Relaxed crystal structures

K2OsBr6 (I4/mmm), relaxed in r2SCAN:
{"group": "I4/mmm", "cell": {"a": 7.572, "c": 9.771}, "sites": [["K", "4d", 0, 0.5, 0.25], ["Os", "2a", 0, 0, 0], ["Br", "4e", 0, 0, 0.2516], ["Br", "8h", 0.2346, 0.2346, 0]]}

KOsBr5 (Cmmm), relaxed in r2SCAN:
{"group": "Cmmm", "cell": {"a": 8.82, "b": 11.527, "c": 5.231}, "sites": [["K", "2a", 0, 0, 0], ["Os", "2c", 0.5, 0, 0.5], ["Br", "2b", 0.5, 0, 0], ["Br", "4h", 0.2159, 0, 0.5], ["Br", "4j", 0, 0.2892, 0.5]]}

KPdBr3 (Pnma), relaxed in r2SCAN:
{"group": "Pnma", "cell": {"a": 7.297, "b": 10.437, "c": 7.275}, "sites": [["K", "4c", 0.0342, 0.25, 0.9916], ["Pd", "4b", 0, 0, 0.5], ["Br", "4c", 0.5024, 0.25, 0.0361], ["Br", "8d", 0.283, 0.0192, 0.7174]]}

KOsMoBr6 (P3m1), relaxed in r2SCAN:
{"group": "P3m1", "cell": {"a": 7.451, "c": 6.101}, "sites": [["K", "1b", "1/3", "2/3", 0.745], ["Mo", "1a", 0, 0, 0.0215], ["Os", "1a", 0, 0, 0.513], ["Br", "3d", 0.1629, -0.1629, 0.2749], ["Br", "3d", -0.1591, 0.1591, 0.7568]]}

OsReBr6 (P-31m), relaxed in r2SCAN:
{"group": "P-31m", "cell": {"a": 6.739, "c": 6.041}, "sites": [["Re", "1a", 0, 0, 0], ["Os", "1b", 0, 0, 0.5], ["Br", "6k", 0.3011, 0, 0.2504]]}

K2RuBr6 (I4/mmm), relaxed in r2SCAN:
{"group": "I4/mmm", "cell": {"a": 7.56, "c": 9.769}, "sites": [["K", "4d", 0, 0.5, 0.25], ["Ru", "2a", 0, 0, 0], ["Br", "4e", 0, 0, 0.2512], ["Br", "8h", 0.2352, 0.2352, 0]]}
